Relaxed crystal structures

Ba2CaH6 (P-62m), relaxed in r2SCAN:
{"group": "P-62m", "cell": {"a": 6.576, "c": 3.777}, "sites": [["Ba", "2d", "1/3", "2/3", 0.5], ["Ca", "1a", 0, 0, 0], ["H", "3g", 0.2329, 0, 0.5], ["H", "3f", 0.6044, 0, 0]]}

Na2ThH6 (P-62m), relaxed in r2SCAN:
{"group": "P-62m", "cell": {"a": 5.759, "c": 3.766}, "sites": [["Na", "2d", "1/3", "2/3", 0.5], ["Th", "1a", 0, 0, 0], ["H", "3g", 0.2301, 0, 0.5], ["H", "3f", 0.6069, 0, 0]]}

Ba2SrH6 (P-62m), relaxed in r2SCAN:
{"group": "P-62m", "cell": {"a": 6.691, "c": 3.924}, "sites": [["Ba", "2d", "1/3", "2/3", 0.5], ["Sr", "1a", 0, 0, 0], ["H", "3g", 0.2429, 0, 0.5], ["H", "3f", 0.5912, 0, 0]]}

Sr2CaH6 (P-62m), relaxed in r2SCAN:
{"group": "P-62m", "cell": {"a": 6.229, "c": 3.63}, "sites": [["Sr", "2d", "1/3", "2/3", 0.5], ["Ca", "1a", 0, 0, 0], ["H", "3g", 0.2427, 0, 0.5], ["H", "3f", 0.5908, 0, 0]]}

K2ThH6 (P-62m), relaxed in r2SCAN:
{"group": "P-62m", "cell": {"a": 6.559, "c": 3.799}, "sites": [["K", "2d", "1/3", "2/3", 0.5], ["Th", "1a", 0, 0, 0], ["H", "3g", 0.2073, 0, 0.5], ["H", "3f", 0.6556, 0, 0]]}

Ba2CaH6 (P-3m1), relaxed in r2SCAN:
{"group": "P-3m1", "cell": {"a": 6.182, "c": 4.396}, "sites": [["Ba", "2d", "1/3", "2/3", 0.7306], ["Ca", "1a", 0, 0, 0], ["H", "6i", 0.1839, 0.8161, 0.2375]]}
